Relaxed structures from a DFT study of the bcc Mo(110) / CsCl-type RuAl(110) junction

They can include metastable forms and reference structures, such as a clean host or a free molecule. Learned potentials proposed many of the starting structures, and made any amorphous part.

The stack (30 Al, 55 Mo and 30 Ru atoms), relaxed in r2SCAN under constraints:
115
Lattice="5.1959 0 0 0 14.6961 0 0 0 33" pbc="T T F"
Mo 1.417 0.668 6.5
Mo 4.251 2.004 6.5
Mo 1.889 3.34 6.5
Mo 4.724 4.676 6.5
Mo 2.362 6.012 6.5
Mo 0 7.348 6.5
Mo 2.834 8.684 6.5
Mo 0.472 10.02 6.5
Mo 3.306 11.356 6.5
Mo 0.945 12.692 6.5
Mo 3.779 14.028 6.5
Mo 0 0 8.739
Mo 2.834 1.336 8.739
Mo 0.472 2.672 8.739
Mo 3.306 4.008 8.739
Mo 0.945 5.344 8.739
Mo 3.779 6.68 8.739
Mo 1.417 8.016 8.739
Mo 4.251 9.352 8.739
Mo 1.889 10.688 8.739
Mo 4.724 12.024 8.739
Mo 2.362 13.36 8.739
Mo 1.418 0.668 10.986
Mo 4.26 2.004 10.974
Mo 1.904 3.338 10.966
Mo 4.737 4.673 10.978
Mo 2.369 6.016 10.989
Mo 0.002 7.347 10.97
Mo 2.832 8.685 10.97
Mo 0.466 10.016 10.989
Mo 3.293 11.359 10.977
Mo 0.931 12.694 10.966
Mo 3.771 14.027 10.975
Mo 2.845 1.342 13.201
Mo 0.499 2.664 13.22
Mo 3.354 4.011 13.214
Mo 1.001 5.331 13.197
Mo 3.807 6.67 13.204
Mo 1.416 8.016 13.228
Mo 4.222 9.361 13.204
Mo 1.834 10.702 13.196
Mo 4.678 12.02 13.215
Mo 2.338 13.367 13.22
Mo 5.187 14.689 13.201
Mo 4.322 2.003 15.412
Mo 4.903 4.726 15.442
Mo 0.09 7.383 15.372
Mo 2.741 8.651 15.367
Mo 3.13 11.306 15.443
Mo 3.713 14.029 15.412
Mo 1.42 0.667 15.505
Mo 2.013 3.305 15.452
Mo 2.472 5.941 15.522
Mo 0.361 10.088 15.526
Mo 0.826 12.726 15.452
Ru 3.83 4.273 17.597
Ru 4.213 11.759 17.597
Ru 0.524 1.945 17.66
Ru 2.153 6.901 17.74
Ru 0.706 9.133 17.742
Ru 2.322 14.088 17.659
Al 3.074 1.829 17.829
Al 4.968 14.203 17.828
Al 1.29 4.41 17.863
Al 4.719 6.703 17.859
Al 3.337 9.327 17.852
Al 1.558 11.623 17.863
Al 1.424 0.668 19.862
Ru 4.022 0.668 19.853
Ru 2.244 3.116 19.874
Al 4.837 3.12 19.872
Ru 0.493 5.563 19.883
Al 3.092 5.569 19.871
Ru 4.024 8.017 19.876
Ru 2.36 10.468 19.881
Al 4.956 10.464 19.871
Ru 0.605 12.916 19.873
Al 3.208 12.911 19.872
Al 1.426 8.015 19.995
Ru 0.549 1.888 21.977
Al 3.15 1.891 21.978
Al 1.399 4.335 21.987
Ru 3.998 4.338 21.977
Ru 2.286 6.774 22
Al 4.877 6.798 21.995
Al 3.169 9.234 21.995
Ru 0.565 9.258 21.999
Al 1.452 11.696 21.985
Ru 4.049 11.694 21.977
Ru 2.3 14.144 21.977
Al 4.896 14.141 21.978
Al 1.425 0.668 24.075
Ru 4.023 0.668 24.075
Ru 2.291 3.117 24.075
Al 4.889 3.117 24.075
Ru 0.559 5.567 24.075
Al 3.157 5.567 24.075
Al 1.425 8.016 24.075
Ru 4.023 8.016 24.075
Ru 2.291 10.465 24.075
Al 4.889 10.465 24.075
Ru 0.559 12.915 24.075
Al 3.157 12.915 24.075
Ru 0.559 1.893 26.176
Al 3.157 1.893 26.176
Al 1.425 4.342 26.176
Ru 4.023 4.342 26.176
Ru 2.291 6.791 26.176
Al 4.889 6.791 26.176
Ru 0.559 9.241 26.176
Al 3.157 9.241 26.176
Al 1.425 11.69 26.176
Ru 4.023 11.69 26.176
Ru 2.291 14.139 26.176
Al 4.889 14.139 26.176

The stack (30 Al, 55 Mo and 30 Ru atoms), relaxed in r2SCAN under constraints:
115
Lattice="5.1959 0 0 0 14.6961 0 0 0 33" pbc="T T F"
Mo 1.417 0.668 6.5
Mo 4.251 2.004 6.5
Mo 1.889 3.34 6.5
Mo 4.724 4.676 6.5
Mo 2.362 6.012 6.5
Mo 0 7.348 6.5
Mo 2.834 8.684 6.5
Mo 0.472 10.02 6.5
Mo 3.306 11.356 6.5
Mo 0.945 12.692 6.5
Mo 3.779 14.028 6.5
Mo 0 0 8.739
Mo 2.834 1.336 8.739
Mo 0.472 2.672 8.739
Mo 3.306 4.008 8.739
Mo 0.945 5.344 8.739
Mo 3.779 6.68 8.739
Mo 1.417 8.016 8.739
Mo 4.251 9.352 8.739
Mo 1.889 10.688 8.739
Mo 4.724 12.024 8.739
Mo 2.362 13.36 8.739
Mo 1.403 0.661 10.971
Mo 4.242 2.007 10.96
Mo 1.883 3.338 10.972
Mo 4.731 4.681 10.972
Mo 2.373 6.012 10.96
Mo 0.016 7.358 10.972
Mo 2.846 8.691 10.989
Mo 0.481 10.025 10.99
Mo 3.307 11.357 10.981
Mo 0.938 12.69 10.99
Mo 3.769 14.024 10.988
Mo 5.14 0.018 13.202
Mo 2.794 1.341 13.205
Mo 0.45 2.672 13.192
Mo 3.308 4.01 13.185
Mo 0.969 5.347 13.192
Mo 3.821 6.68 13.205
Mo 1.476 8.002 13.202
Mo 4.295 9.358 13.221
Mo 1.908 10.683 13.241
Mo 4.708 12.033 13.24
Mo 2.321 13.358 13.22
Mo 1.268 0.662 15.447
Mo 4.176 2.075 15.439
Mo 1.863 3.329 15.403
Mo 4.754 4.693 15.4
Mo 2.44 5.945 15.439
Mo 0.153 7.36 15.446
Mo 3.009 8.632 15.443
Mo 0.572 9.982 15.416
Mo 0.85 12.738 15.419
Mo 3.606 14.085 15.438
Mo 3.308 11.358 15.524
Ru 2.563 1.541 17.568
Ru 0.715 4.02 17.647
Ru 4.06 6.496 17.567
Ru 2.234 9.026 17.708
Ru 0.716 11.366 17.659
Ru 4.394 13.713 17.704
Al 3.312 4.018 17.752
Al 4.84 8.944 17.818
Al 1.785 13.788 17.819
Al 5.171 1.531 17.9
Al 1.456 6.511 17.899
Al 3.315 11.369 18.082
Al 1.615 2.775 19.846
Ru 4.206 2.812 19.835
Ru 2.419 5.228 19.835
Al 5.01 5.265 19.846
Ru 0.791 0.324 19.878
Al 3.392 0.364 19.852
Ru 0.638 7.716 19.877
Al 3.233 7.675 19.852
Ru 4.151 10.1 19.941
Al 1.547 10.181 19.945
Ru 2.475 12.636 19.941
Al 5.079 12.556 19.942
Ru 2.468 1.58 21.969
Al 5.063 1.58 21.97
Ru 0.714 4.02 21.965
Al 3.312 4.02 21.974
Al 1.561 6.461 21.969
Ru 4.156 6.461 21.969
Ru 2.431 8.903 21.987
Al 5.034 8.905 22.024
Ru 0.714 11.369 22.01
Al 3.312 11.368 22.016
Al 1.59 13.832 22.025
Ru 4.194 13.833 21.986
Ru 0.714 0.346 24.078
Al 3.312 0.346 24.078
Al 1.58 2.796 24.078
Ru 4.178 2.796 24.078
Ru 2.446 5.245 24.078
Al 5.044 5.245 24.078
Ru 0.714 7.694 24.078
Al 3.312 7.694 24.078
Al 1.58 10.144 24.078
Ru 4.178 10.144 24.078
Ru 2.446 12.593 24.078
Al 5.044 12.593 24.078
Ru 2.446 1.571 26.179
Al 5.044 1.571 26.179
Ru 0.714 4.02 26.179
Al 3.312 4.02 26.179
Al 1.58 6.47 26.179
Ru 4.178 6.47 26.179
Ru 2.446 8.919 26.179
Al 5.044 8.919 26.179
Ru 0.714 11.369 26.179
Al 3.312 11.369 26.179
Al 1.58 13.818 26.179
Ru 4.178 13.818 26.179

The stack (30 Al, 56 Mo and 30 Ru atoms), relaxed in r2SCAN under constraints:
116
Lattice="5.1959 0 0 0 14.6961 0 0 0 33" pbc="T T F"
Mo 1.417 0.668 6.5
Mo 4.251 2.004 6.5
Mo 1.889 3.34 6.5
Mo 4.724 4.676 6.5
Mo 2.362 6.012 6.5
Mo 0 7.348 6.5
Mo 2.834 8.684 6.5
Mo 0.472 10.02 6.5
Mo 3.306 11.356 6.5
Mo 0.945 12.692 6.5
Mo 3.779 14.028 6.5
Mo 0 0 8.739
Mo 2.834 1.336 8.739
Mo 0.472 2.672 8.739
Mo 3.306 4.008 8.739
Mo 0.945 5.344 8.739
Mo 3.779 6.68 8.739
Mo 1.417 8.016 8.739
Mo 4.251 9.352 8.739
Mo 1.889 10.688 8.739
Mo 4.724 12.024 8.739
Mo 2.362 13.36 8.739
Mo 1.403 0.663 10.965
Mo 4.265 2.009 10.965
Mo 1.921 3.327 10.963
Mo 4.763 4.677 10.967
Mo 2.398 6.011 10.963
Mo 0.025 7.351 10.966
Mo 2.834 8.684 10.985
Mo 0.447 10.017 10.966
Mo 3.271 11.357 10.963
Mo 0.905 12.691 10.967
Mo 3.748 14.041 10.963
Mo 2.834 1.336 13.234
Mo 0.524 2.693 13.201
Mo 3.412 3.998 13.217
Mo 1.117 5.356 13.184
Mo 1.522 8.051 13.211
Mo 4.147 9.316 13.211
Mo 4.551 12.012 13.184
Mo 2.257 13.37 13.217
Mo 5.145 14.675 13.201
Mo 3.93 6.616 13.258
Mo 1.738 10.752 13.258
Mo 0.031 4.952 15.522
Mo 0.442 12.414 15.522
Mo 3.754 0.065 15.564
Mo 1.199 0.17 15.619
Mo 4.471 2.5 15.618
Mo 1.915 2.604 15.564
Mo 0.856 7.399 15.635
Mo 3.468 7.499 15.614
Mo 2.2 9.867 15.614
Mo 4.813 9.968 15.635
Mo 2.673 5.049 15.663
Mo 2.996 12.317 15.664
Ru 0.236 1.335 17.788
Ru 3.658 3.79 17.775
Ru 1.893 6.234 17.809
Ru 0.236 8.683 17.828
Ru 3.776 11.133 17.809
Ru 2.011 13.576 17.775
Al 2.834 1.335 17.9
Al 1.056 3.785 17.925
Al 4.503 6.243 17.93
Al 1.166 11.123 17.93
Al 4.612 13.581 17.926
Al 2.834 8.683 17.979
Al 1.109 0.114 19.993
Ru 3.704 0.113 19.962
Ru 1.964 2.557 19.962
Al 4.56 2.556 19.993
Ru 0.207 5.001 19.971
Al 2.81 5.01 20
Al 1.088 7.455 20.013
Ru 3.687 7.453 19.989
Ru 1.982 9.913 19.989
Al 4.581 9.911 20.013
Ru 0.266 12.365 19.971
Al 2.859 12.356 20
Ru 0.236 1.335 22.096
Al 2.834 1.335 22.08
Al 1.095 3.781 22.079
Ru 3.692 3.781 22.098
Ru 1.96 6.229 22.102
Al 4.559 6.229 22.089
Ru 0.236 8.683 22.103
Al 2.834 8.683 22.093
Al 1.11 11.137 22.089
Ru 3.709 11.137 22.102
Ru 1.977 13.585 22.098
Al 4.574 13.585 22.079
Al 1.102 0.11 24.182
Ru 3.7 0.11 24.182
Ru 1.968 2.56 24.182
Al 4.566 2.56 24.182
Ru 0.236 5.009 24.182
Al 2.834 5.009 24.182
Al 1.102 7.458 24.182
Ru 3.7 7.458 24.182
Ru 1.968 9.908 24.182
Al 4.566 9.908 24.182
Ru 0.236 12.357 24.182
Al 2.834 12.357 24.182
Ru 0.236 1.335 26.283
Al 2.834 1.335 26.283
Al 1.102 3.784 26.283
Ru 3.7 3.784 26.283
Ru 1.968 6.234 26.283
Al 4.566 6.234 26.283
Ru 0.236 8.683 26.283
Al 2.834 8.683 26.283
Al 1.102 11.132 26.283
Ru 3.7 11.132 26.283
Ru 1.968 13.582 26.283
Al 4.566 13.582 26.283

One of the parted halves (55 Mo atoms), relaxed in r2SCAN with the first 22 atoms held:
55
Lattice="5.1959 0 0 0 14.6961 0 0 0 33" pbc="T T F"
Mo 1.417 0.668 6.5
Mo 4.251 2.004 6.5
Mo 1.889 3.34 6.5
Mo 4.724 4.676 6.5
Mo 2.362 6.012 6.5
Mo 0 7.348 6.5
Mo 2.834 8.684 6.5
Mo 0.472 10.02 6.5
Mo 3.306 11.356 6.5
Mo 0.945 12.692 6.5
Mo 3.779 14.028 6.5
Mo 0 0 8.739
Mo 2.834 1.336 8.739
Mo 0.472 2.672 8.739
Mo 3.306 4.008 8.739
Mo 0.945 5.344 8.739
Mo 3.779 6.68 8.739
Mo 1.417 8.016 8.739
Mo 4.251 9.352 8.739
Mo 1.889 10.688 8.739
Mo 4.724 12.024 8.739
Mo 2.362 13.36 8.739
Mo 1.417 0.668 10.978
Mo 4.251 2.004 10.978
Mo 1.889 3.34 10.978
Mo 4.723 4.676 10.979
Mo 2.362 6.012 10.978
Mo 0 7.348 10.978
Mo 2.834 8.684 10.978
Mo 0.472 10.02 10.978
Mo 3.306 11.356 10.978
Mo 0.945 12.692 10.978
Mo 3.779 14.028 10.978
Mo 0 0 13.227
Mo 2.834 1.336 13.227
Mo 0.473 2.672 13.227
Mo 3.307 4.008 13.227
Mo 0.945 5.344 13.227
Mo 3.779 6.68 13.227
Mo 1.417 8.016 13.227
Mo 4.251 9.352 13.226
Mo 1.889 10.688 13.226
Mo 4.724 12.024 13.227
Mo 2.362 13.36 13.226
Mo 1.417 0.668 15.363
Mo 4.251 2.005 15.363
Mo 1.889 3.34 15.363
Mo 4.724 4.676 15.363
Mo 2.362 6.013 15.363
Mo 0 7.347 15.363
Mo 2.834 8.684 15.363
Mo 0.472 10.019 15.363
Mo 3.306 11.356 15.363
Mo 0.945 12.692 15.363
Mo 3.779 14.028 15.363

One of the parted halves (30 Al and 30 Ru atoms), relaxed in r2SCAN with the first 24 atoms held:
60
Lattice="5.1959 0 0 0 14.6961 0 0 0 33" pbc="T T F"
Al 1.425 0.668 24.075
Ru 4.023 0.668 24.075
Ru 2.291 3.117 24.075
Al 4.889 3.117 24.075
Ru 0.559 5.567 24.075
Al 3.157 5.567 24.075
Al 1.425 8.016 24.075
Ru 4.023 8.016 24.075
Ru 2.291 10.465 24.075
Al 4.889 10.465 24.075
Ru 0.559 12.915 24.075
Al 3.157 12.915 24.075
Ru 0.559 1.893 26.176
Al 3.157 1.893 26.176
Al 1.425 4.342 26.176
Ru 4.023 4.342 26.176
Ru 2.291 6.791 26.176
Al 4.889 6.791 26.176
Ru 0.559 9.241 26.176
Al 3.157 9.241 26.176
Al 1.425 11.69 26.176
Ru 4.023 11.69 26.176
Ru 2.291 14.139 26.176
Al 4.889 14.139 26.176
Ru 0.547 1.887 17.799
Al 3.145 1.886 17.834
Al 1.415 4.336 17.834
Ru 4.012 4.335 17.798
Ru 2.282 6.785 17.799
Al 4.879 6.785 17.833
Ru 0.549 9.234 17.799
Al 3.147 9.234 17.835
Al 1.417 11.683 17.834
Ru 4.014 11.683 17.799
Ru 2.282 14.132 17.797
Al 4.88 14.133 17.834
Al 1.419 0.663 19.877
Ru 4.017 0.664 19.909
Ru 2.284 3.113 19.909
Al 4.882 3.114 19.878
Ru 0.553 5.563 19.909
Al 3.151 5.562 19.878
Al 1.419 8.012 19.879
Ru 4.017 8.011 19.91
Ru 2.284 10.461 19.91
Al 4.882 10.46 19.879
Ru 0.552 12.91 19.909
Al 3.15 12.911 19.878
Ru 0.554 1.889 21.981
Al 3.153 1.89 21.993
Al 1.42 4.339 21.993
Ru 4.019 4.339 21.981
Ru 2.287 6.788 21.981
Al 4.885 6.788 21.993
Ru 0.555 9.237 21.981
Al 3.153 9.237 21.993
Al 1.421 11.687 21.993
Ru 4.018 11.687 21.981
Ru 2.287 14.136 21.98
Al 4.884 14.136 21.993

One of the parted halves (30 Al and 30 Ru atoms, net moment 5.9 μB), relaxed in r2SCAN with the first 24 atoms held:
60
Lattice="5.1959 0 0 0 14.6961 0 0 0 33" pbc="T T F"
Al 1.425 0.668 24.075
Ru 4.023 0.668 24.075
Ru 2.291 3.117 24.075
Al 4.889 3.117 24.075
Ru 0.559 5.567 24.075
Al 3.157 5.567 24.075
Al 1.425 8.016 24.075
Ru 4.023 8.016 24.075
Ru 2.291 10.465 24.075
Al 4.889 10.465 24.075
Ru 0.559 12.915 24.075
Al 3.157 12.915 24.075
Ru 0.559 1.893 26.176
Al 3.157 1.893 26.176
Al 1.425 4.342 26.176
Ru 4.023 4.342 26.176
Ru 2.291 6.791 26.176
Al 4.889 6.791 26.176
Ru 0.559 9.241 26.176
Al 3.157 9.241 26.176
Al 1.425 11.69 26.176
Ru 4.023 11.69 26.176
Ru 2.291 14.139 26.176
Al 4.889 14.139 26.176
Ru 0.55 1.889 17.795
Al 3.148 1.888 17.828
Al 1.418 4.337 17.827
Ru 4.016 4.337 17.794
Ru 2.285 6.787 17.795
Al 4.883 6.786 17.826
Ru 0.554 9.236 17.795
Al 3.151 9.236 17.828
Al 1.42 11.685 17.828
Ru 4.018 11.685 17.796
Ru 2.285 14.134 17.795
Al 4.883 14.135 17.827
Al 1.42 0.665 19.882
Ru 4.018 0.665 19.902
Ru 2.286 3.114 19.902
Al 4.884 3.114 19.883
Ru 0.555 5.564 19.901
Al 3.153 5.563 19.883
Al 1.422 8.013 19.884
Ru 4.019 8.012 19.901
Ru 2.287 10.462 19.902
Al 4.885 10.462 19.884
Ru 0.555 12.911 19.902
Al 3.153 12.912 19.883
Ru 0.557 1.891 21.982
Al 3.155 1.891 21.989
Al 1.423 4.341 21.989
Ru 4.021 4.34 21.982
Ru 2.29 6.79 21.982
Al 4.888 6.79 21.989
Ru 0.558 9.239 21.982
Al 3.156 9.239 21.989
Al 1.424 11.689 21.989
Ru 4.021 11.689 21.982
Ru 2.289 14.138 21.981
Al 4.887 14.138 21.989
